Relaxed surfaces of HfTiNb2C4 (P2/m)

Miller indices refer to the conventional cell with roughly a = 5.5 Å, b = 3.2 Å, c = 5.5 Å, beta = 109.5°. A slab's termination, or an adsorbate's site, needn't be the most stable one. Unless it was free, the lattice is the bulk crystal's, which may come from another functional.

A (10-1) slab (12 C, 3 Hf, 6 Nb and 3 Ti atoms), relaxed in r2SCAN with the first 8 atoms held:
24
Lattice="3.1726 0 0 0 6.3509 0 0 0 26.2381" pbc="T T F"
C 0 0.037 11.981
Ti 1.586 1.607 12.003
C 0 3.176 12.025
Nb 1.586 4.782 12.003
Hf 0 0.025 14.244
C 1.586 1.643 14.23
Nb 0 3.201 14.244
C 1.586 4.758 14.257
C 0 3.184 7.491
C 0 6.34 7.515
Nb 1.586 1.588 7.637
Ti 1.586 4.77 7.649
C 1.586 1.571 9.73
C 1.586 4.797 9.727
Hf 0 3.191 9.799
Nb 0 6.347 9.793
Nb 1.586 1.654 16.443
Ti 1.586 4.762 16.437
C 0 0.008 16.526
C 0 3.233 16.496
Nb 0 0.026 18.57
C 1.586 1.583 18.741
Hf 0 3.219 18.673
C 1.586 4.841 18.734

A (111) slab (20 C, 5 Hf, 10 Nb and 5 Ti atoms), relaxed in r2SCAN:
40
Lattice="6.3361 0 0 0.0112 6.3488 0 0 0 24.0206" pbc="T T F"
C 3.202 3.18 7.52
C 6.318 3.179 7.537
C 3.207 6.319 7.54
C 6.323 6.318 7.498
Hf 1.593 1.571 7.567
Ti 4.75 1.572 7.684
Nb 1.605 4.751 7.68
Nb 4.757 4.752 7.672
C 1.614 1.577 9.74
C 4.73 1.578 9.731
C 1.618 4.752 9.741
C 4.738 4.752 9.715
Hf 0.008 0.01 9.822
Ti 3.16 0.03 9.833
Nb 0.016 3.135 9.84
Nb 3.169 3.135 9.831
Nb 1.585 1.592 12.01
Nb 4.753 1.592 12.01
C 0.03 3.188 12.037
C 3.145 3.193 11.985
Ti 1.591 4.766 12.01
Hf 4.759 4.766 12.01
C 0.036 6.34 12.036
C 3.152 6.345 11.983
Nb 0.001 0.048 14.19
Nb 3.154 0.049 14.18
Ti 0.01 3.154 14.187
Hf 3.163 3.174 14.199
C 1.556 1.606 14.28
C 4.776 1.605 14.29
C 1.563 4.781 14.28
C 4.779 4.78 14.306
Ti 4.757 1.612 16.337
Nb 1.577 4.782 16.34
Nb 4.76 4.78 16.348
C 3.188 0.004 16.484
C 6.305 0.004 16.501
Hf 1.577 1.612 16.453
C 3.194 3.214 16.523
C 6.311 3.213 16.481
